Relaxed structures from a DFT study of Ruddlesden-Popper Sr4Ti3O10; (001) film clamped to the lattice of SrMoO3

They can include metastable forms, forms that only their symmetry keeps from distorting, and reference structures, such as a clean host or a free molecule. Many lattices were held, and may come from another functional. Learned potentials proposed many of the starting structures, and made any amorphous part.

A crystal, started in the Ruddlesden–Popper n = 3 structure (Sr4Ti3O10), loosely relaxed in PBEsol while clamped as a (001) film:
{"group": "Fmm2", "cell": {"a": 5.588, "b": 27.703, "c": 5.588}, "sites": [["O", "8c", 0, 0.0696, 0.9905], ["O", "8c", 0, 0.2098, 0.9924], ["O", "8d", 0.2488, 0, 0.2449], ["O", "16e", 0.2482, 0.1391, 0.247], ["Sr", "8c", 0, 0.0685, 0.5143], ["Sr", "8c", 0, 0.2018, 0.5084], ["Ti", "4a", 0, 0, 0.0171], ["Ti", "8c", 0, 0.1405, 0.0137]]}

A crystal, started in the Ruddlesden–Popper n = 3 structure (Sr4Ti3O10), relaxed in PBEsol while clamped as a (001) film:
{"group": "Aea2", "cell": {"a": 5.588, "b": 27.676, "c": 5.588}, "sites": [["O", "8b", 0.0192, 0.2903, 0.0071], ["O", "8b", 0.0221, 0.0696, 0.509], ["O", "8b", 0.2477, 0.3636, 0.7524], ["O", "8b", 0.2483, 0.1418, 0.2523], ["O", "8b", 0.2484, 0.4969, 0.7543], ["Sr", "8b", 0.0015, 0.0685, 0.9854], ["Sr", "8b", 0.0061, 0.2981, 0.4908], ["Ti", "4a", 0, 0, 0.482], ["Ti", "8b", 0.0007, 0.1404, 0.4853]]}

A crystal, started in the Ruddlesden–Popper n = 3 structure (Sr4Ti3O10), relaxed in r2SCAN+rVV10 while clamped as a (001) film:
{"group": "Aea2", "cell": {"a": 5.602, "b": 27.766, "c": 5.602}, "sites": [["O", "8b", 0.0023, 0.2905, 0.0051], ["O", "8b", 0.0027, 0.0695, 0.5074], ["O", "8b", 0.248, 0.3614, 0.7521], ["O", "8b", 0.248, 0.1392, 0.2521], ["O", "8b", 0.2483, 0.4996, 0.7541], ["Sr", "8b", 0.0002, 0.0685, 0.9873], ["Sr", "8b", 0.0007, 0.2981, 0.4919], ["Ti", "4a", 0, 0, 0.4827], ["Ti", "8b", 0.0001, 0.1402, 0.4861]]}

A crystal, started in the Ruddlesden–Popper n = 3 structure (Sr4Ti3O10), relaxed in LDA while clamped as a (001) film:
{"group": "Aea2", "cell": {"a": 5.542, "b": 27.39, "c": 5.542}, "sites": [["O", "8b", 0.022, 0.2901, 0.0062], ["O", "8b", 0.0258, 0.0696, 0.5078], ["O", "8b", 0.248, 0.364, 0.7507], ["O", "8b", 0.2488, 0.1422, 0.2509], ["O", "8b", 0.2488, 0.4964, 0.7525], ["Sr", "8b", 0.0015, 0.0686, 0.9872], ["Sr", "8b", 0.0067, 0.2981, 0.4921], ["Ti", "4a", 0, 0, 0.4843], ["Ti", "8b", 0.0008, 0.1405, 0.4879]]}
